Relaxed structures: R3m NiS(02-21) on P42/mnm ZnF2(110)

2 cells of NiS(02-21) on 3 of ZnF2(110), with [01-1-4] along [1-10]; the film is strained by −0.8% and −3.6% in the plane and +2.5% along its normal. The learned potential PET-MAD placed the film on the substrate, for up to three pairs of terminations. DFT then relaxed up to 6 Å on each side of the interface, with the rest of the substrate held and the rest of the film rigid, and the same atoms of each slab alone.

The interface (72 F, 30 Ni, 30 S and 36 Zn atoms), relaxed in r2SCAN+rVV10:
168
Lattice="0 6.6227 0 -9.3961 0 0 0 0 46.08" pbc="T T F"
F -9.395 6.622 6.91
F -6.263 6.622 6.91
F -3.131 6.622 6.91
Zn -7.828 0.003 8.046
Zn -4.696 0.003 8.046
Zn -1.564 0.003 8.046
F -7.826 2.089 8.065
F -4.694 2.089 8.065
F -1.562 2.089 8.065
F -7.828 4.542 8.078
F -4.696 4.542 8.078
F -1.564 4.542 8.078
Zn -9.392 3.315 8.28
Zn -6.26 3.315 8.28
Zn -3.128 3.315 8.28
F -6.264 0.009 9.481
F -3.132 0.009 9.481
F 0 0.009 9.481
F -6.263 3.308 10.245
F -3.131 3.308 10.245
F 0.001 3.308 10.245
Zn -9.395 -0.001 11.478
Zn -6.263 -0.001 11.478
Zn -3.131 -0.001 11.478
F -7.828 1.308 11.525
F -4.696 1.308 11.525
F -1.564 1.308 11.525
F -7.828 5.313 11.522
F -4.696 5.313 11.522
F -1.564 5.313 11.522
Zn -7.829 3.31 11.559
Zn -4.697 3.31 11.559
Zn -1.565 3.31 11.559
F -6.264 3.311 12.824
F -3.132 3.311 12.824
F 0 3.311 12.824
F -6.264 0 13.524
F -3.132 0 13.524
F 0 0 13.524
Zn -7.83 0 14.83
Zn -4.698 0 14.83
Zn -1.566 0 14.83
F -7.83 2.005 14.83
F -4.698 2.005 14.83
F -1.566 2.005 14.83
Zn -6.264 3.311 14.83
Zn -3.132 3.311 14.83
Zn 0 3.311 14.83
F -7.83 4.617 14.83
F -4.698 4.617 14.83
F -1.566 4.617 14.83
F -6.264 0 16.136
F -3.132 0 16.136
F 0 0 16.136
F -6.264 3.311 16.835
F -3.132 3.311 16.835
F 0 3.311 16.835
Zn -6.264 0 18.141
Zn -3.132 0 18.141
Zn 0 0 18.141
F -7.83 1.306 18.141
F -4.698 1.306 18.141
F -1.566 1.306 18.141
Zn -7.83 3.311 18.141
Zn -4.698 3.311 18.141
Zn -1.566 3.311 18.141
F -7.83 5.317 18.141
F -4.698 5.317 18.141
F -1.566 5.317 18.141
F -6.264 3.311 19.447
F -3.132 3.311 19.447
F 0 3.311 19.447
F -6.264 0 20.147
F -3.132 0 20.147
F 0 0 20.147
Zn -3.135 3.312 21.447
Zn -0.006 3.311 21.431
F -7.833 4.62 21.424
F -4.693 4.613 21.4
F -1.574 4.622 21.413
Zn -4.686 6.616 21.391
F -7.823 2 21.492
F -4.701 1.999 21.493
F -1.576 1.991 21.474
Zn -6.26 3.322 21.452
Zn -7.862 6.619 21.471
Zn -1.547 6.614 21.503
F -6.236 6.56 22.706
F -3.16 6.567 22.767
F -0.002 6.579 22.849
F -6.228 3.433 23.445
F -3.15 3.409 23.437
F -0.041 3.406 23.391
Zn -6.256 0.01 24.648
F -7.767 1.302 24.609
F -1.615 1.291 24.731
Zn -7.885 3.356 24.694
Zn -3.131 0.01 24.755
F -4.699 1.253 24.831
Zn -4.661 3.333 24.808
Zn -1.595 3.348 24.792
F -7.772 5.391 24.924
Zn -9.38 0.092 24.98
F -4.716 5.386 25
F -1.589 5.411 24.965
F -6.309 3.114 25.906
F -0.024 3.292 25.905
F -3.12 3.253 26.002
S -9.13 0.513 27.405
Ni -6.392 2.328 27.718
S -3.125 0.178 28.144
Ni -1.161 5.792 28.182
S -8.033 3.623 28.264
S -4.784 3.605 28.318
Ni -0.382 2.348 28.665
Ni -7.93 5.8 28.715
Ni -3.046 2.396 28.765
Ni -4.944 5.725 28.764
S -6.379 0.716 29.08
S -1.642 4.018 29.196
Ni -6.464 4.05 29.835
Ni -1.853 0.658 29.959
S -0.203 1.827 30.823
S -3.374 1.901 30.894
S -8.053 5.206 30.877
S -4.905 5.195 30.914
Ni -7.721 0.772 31.163
Ni -5.252 0.789 31.177
Ni -3.013 4.071 31.209
Ni -0.54 4.058 31.204
S -6.506 2.548 31.642
S -1.795 5.845 31.695
Ni -1.778 2.392 32.52
Ni -6.479 5.731 32.509
S -8.055 0.383 33.398
S -4.899 0.387 33.4
S -3.357 3.694 33.398
S -0.201 3.698 33.4
Ni -7.715 2.601 33.733
Ni -5.236 2.603 33.734
Ni -3.017 5.912 33.733
Ni -0.538 5.915 33.734
S -1.779 1.024 34.279
S -6.477 4.336 34.279
Ni -6.476 0.901 34.994
Ni -1.778 4.212 34.994
S -8.044 2.171 35.937
S -4.911 2.173 35.938
S -3.346 5.482 35.937
S -0.213 5.484 35.938
Ni -3.049 1.055 36.313
Ni -0.509 1.056 36.314
Ni -7.747 4.367 36.313
Ni -5.207 4.367 36.314
S -1.78 2.777 36.678
S -6.478 6.088 36.678
Ni -6.477 2.715 37.635
Ni -1.779 6.026 37.635
S -3.385 0.668 38.549
Ni -3.015 2.892 38.502
Ni -0.544 2.892 38.504
S -8.083 3.98 38.549
Ni -7.713 6.204 38.502
Ni -5.242 6.203 38.504
S -0.175 0.668 38.55
S -4.873 3.979 38.55
S -6.478 1.165 39.182
S -1.78 4.477 39.182

The strained slab of R3m NiS(02-21) alone (30 Ni and 30 S atoms), relaxed in r2SCAN+rVV10:
60
Lattice="0 6.6227 0 -9.3961 0 0 0 0 25.6" pbc="T T F"
S -9.032 0.747 6.985
S -8.643 4.058 6.986
S -3.124 0.16 7.625
Ni -7.229 2.526 7.625
S -5.157 3.471 7.625
Ni -1.052 5.839 7.626
Ni -0.347 2.496 8.141
Ni -7.934 5.807 8.141
Ni -3.291 2.364 8.181
Ni -4.99 5.676 8.181
S -6.455 0.719 8.58
S -1.824 4.031 8.579
Ni -1.869 0.699 9.354
Ni -6.413 4.01 9.353
S -0.223 1.83 10.258
S -3.4 1.902 10.309
S -8.06 5.141 10.258
S -4.883 5.214 10.31
Ni -7.725 0.738 10.581
Ni -5.256 0.769 10.613
Ni -3.027 4.08 10.612
Ni -0.558 4.05 10.581
S -6.503 2.531 11.086
S -1.78 5.843 11.087
Ni -1.791 2.386 11.918
Ni -6.491 5.697 11.918
S -8.069 0.363 12.808
S -4.913 0.367 12.809
S -3.371 3.674 12.808
S -0.215 3.679 12.809
Ni -7.728 2.581 13.142
Ni -5.249 2.584 13.143
Ni -3.03 5.892 13.142
Ni -0.551 5.895 13.143
S -1.792 1.005 13.688
S -6.49 4.316 13.688
Ni -6.489 0.881 14.403
Ni -1.791 4.193 14.403
S -8.058 2.151 15.347
S -4.924 2.153 15.347
S -3.36 5.463 15.347
S -0.226 5.465 15.347
Ni -3.063 1.036 15.722
Ni -0.523 1.036 15.724
Ni -7.761 4.347 15.722
Ni -5.221 4.347 15.724
S -1.793 2.757 16.088
S -6.491 6.069 16.088
Ni -6.491 2.695 17.044
Ni -1.793 6.006 17.044
Ni -3.029 2.873 17.911
Ni -0.558 2.872 17.913
Ni -7.727 6.184 17.911
Ni -5.256 6.183 17.913
S -3.399 0.649 17.959
S -0.188 0.648 17.96
S -8.097 3.96 17.959
S -4.886 3.959 17.96
S -6.492 1.146 18.592
S -1.794 4.457 18.592
